Relaxed structures: P63/mmc Mg(10-11) on P42/mnm FeF2(101)

3 cells of Mg(10-11) on 2 of FeF2(101), with [1-10-1] along [1-1-1]; the film is strained by −2.0% and −3.5% in the plane and +1.9% along its normal. The learned potential PET-MAD placed the film on the substrate, for up to three pairs of terminations. DFT then relaxed up to 6 Å on each side of the interface, with the rest of the substrate held and the rest of the film rigid, and the same atoms of each slab alone.

The interface (F72Fe36Mg30), relaxed in r2SCAN+rVV10:
138
Lattice="4.6183 5.6939 0 -4.6183 5.6939 0 0 0 48" pbc="T T F"
F 1.363 2.624 6.618
F -3.68 5.47 6.619
F 0.938 5.47 6.619
F 1.363 8.318 6.618
Fe 0.147 3.9 7.415
Fe -2.464 6.749 7.413
Fe 2.155 6.749 7.413
Fe 0.148 9.594 7.415
F -0.93 2.197 8.099
F -1.381 5.049 8.099
F 3.237 5.049 8.099
F -0.93 7.891 8.099
F 0.915 3.713 9.255
F -3.225 6.565 9.257
F 1.393 6.565 9.257
F 0.915 9.407 9.255
Fe -0.042 2.07 9.96
Fe -2.271 4.917 9.958
Fe 2.347 4.917 9.958
Fe -0.042 7.764 9.96
F -1.402 3.282 10.765
F -0.91 6.127 10.766
F 3.708 6.127 10.766
F -1.402 8.976 10.765
F 0.918 2.019 11.774
F -3.227 4.866 11.774
F 1.391 4.866 11.774
F 0.918 7.713 11.774
Fe 0 0.301 12.588
Fe -2.309 3.148 12.588
Fe 2.309 3.148 12.588
Fe 0 5.995 12.588
F -0.918 4.276 13.401
F -1.391 7.123 13.401
F 3.227 7.123 13.401
F -0.918 9.97 13.401
F 1.391 2.918 14.475
F -3.7 5.765 14.475
F 0.918 5.765 14.475
F 1.391 8.612 14.475
Fe 0 4.047 15.289
Fe -2.309 6.894 15.289
Fe 2.309 6.894 15.289
Fe 0 9.741 15.289
F -0.918 2.328 16.103
F -1.391 5.175 16.103
F 3.227 5.175 16.103
F -0.918 8.022 16.103
F 0.918 3.817 17.177
F -3.227 6.664 17.177
F 1.391 6.664 17.177
F 0.918 9.511 17.177
Fe 0 2.099 17.99
Fe -2.309 4.946 17.99
Fe 2.309 4.946 17.99
Fe 0 7.793 17.99
F -1.391 3.227 18.804
F -0.918 6.074 18.804
F 3.7 6.074 18.804
F -1.391 8.921 18.804
F 0.918 1.869 19.878
F -3.227 4.716 19.878
F 1.391 4.716 19.878
F 0.918 7.563 19.878
Fe 0 0.15 20.692
Fe -2.309 2.997 20.692
Fe 2.309 2.997 20.692
Fe 0 5.844 20.692
F -0.918 4.126 21.506
F -1.391 6.973 21.506
F 3.227 6.973 21.506
F -0.918 9.82 21.506
F 1.391 2.768 22.579
F -3.7 5.615 22.579
F 0.918 5.615 22.579
F 1.391 8.462 22.579
Fe 0 3.896 23.393
Fe -2.309 6.743 23.393
Fe 2.309 6.743 23.393
Fe 0 9.59 23.393
F -0.918 2.178 24.207
F -1.391 5.025 24.207
F 3.227 5.025 24.207
F -0.918 7.872 24.207
F 0.941 3.77 25.278
F -3.244 6.576 25.258
F 1.393 6.603 25.274
F 0.955 9.441 25.296
Fe 0.004 2.09 26.034
Fe 2.321 4.925 26.086
Fe 0.058 7.749 26.136
Fe -2.346 4.914 26.182
F 3.739 6.072 26.814
F -0.912 6.064 26.922
F -1.248 9.006 26.918
F -1.354 3.205 26.987
F 1.184 1.956 27.738
F 1.51 4.763 28.008
F -3.285 5.006 28.113
F 0.979 7.573 28.058
Fe -0.104 0.706 28.744
Fe 2.423 3.064 28.701
Fe 0.012 5.902 28.842
Fe -1.841 2.463 28.928
Mg -2.454 5.331 29.892
F 1.542 9.198 30.249
F -1.16 9.493 30.184
F -2.723 7.538 30.368
F 1.802 6.343 30.71
Mg 3.53 5.492 31.201
Mg 0.232 2.413 31.352
Mg 0.183 5.434 31.467
Mg -1.259 8.084 31.669
Mg 1.852 8.095 31.801
Mg 1.851 4.175 33.725
Mg 0.318 9.945 33.745
Mg -1.222 4.19 33.772
Mg -2.774 6.86 34.069
Mg 3.452 6.881 34.105
Mg 0.296 6.91 34.151
Mg 0.323 2.973 36.261
Mg -1.216 8.667 36.261
Mg 1.863 8.667 36.261
Mg -4.293 5.626 36.657
Mg -1.215 5.626 36.657
Mg 1.864 5.626 36.657
Mg -1.214 1.721 38.724
Mg -2.753 7.415 38.724
Mg 0.326 7.415 38.724
Mg -2.748 4.378 39.129
Mg 0.331 4.378 39.129
Mg 3.41 4.378 39.129
Mg 0.329 0.469 41.23
Mg -1.211 6.163 41.23
Mg 1.868 6.163 41.23
Mg -1.205 3.11 41.576
Mg 1.874 3.11 41.576
Mg 0.335 8.803 41.576

The strained slab of P63/mmc Mg(10-11) alone (Mg30), relaxed in r2SCAN+rVV10:
30
Lattice="4.6183 5.6939 0 -4.6183 5.6939 0 0 0 24" pbc="T T F"
Mg -2.663 5.585 6.827
Mg 0.416 5.585 6.827
Mg 3.495 5.585 6.827
Mg 0.415 2.529 7.154
Mg -1.125 8.223 7.154
Mg 1.954 8.223 7.154
Mg -1.125 4.314 9.262
Mg 1.954 4.314 9.262
Mg 0.414 10.008 9.262
Mg -2.665 6.971 9.689
Mg 0.414 6.971 9.689
Mg 3.493 6.971 9.689
Mg 0.413 3.069 11.802
Mg -1.127 8.763 11.802
Mg 1.952 8.763 11.802
Mg -4.204 5.722 12.197
Mg -1.125 5.722 12.197
Mg 1.954 5.722 12.197
Mg -1.124 1.817 14.264
Mg -2.664 7.511 14.264
Mg 0.415 7.511 14.264
Mg -2.658 4.475 14.67
Mg 0.42 4.475 14.67
Mg 3.499 4.475 14.67
Mg 0.418 0.566 16.77
Mg -1.121 6.26 16.77
Mg 1.958 6.26 16.77
Mg -1.115 3.206 17.116
Mg 1.964 3.206 17.116
Mg 0.424 8.9 17.116
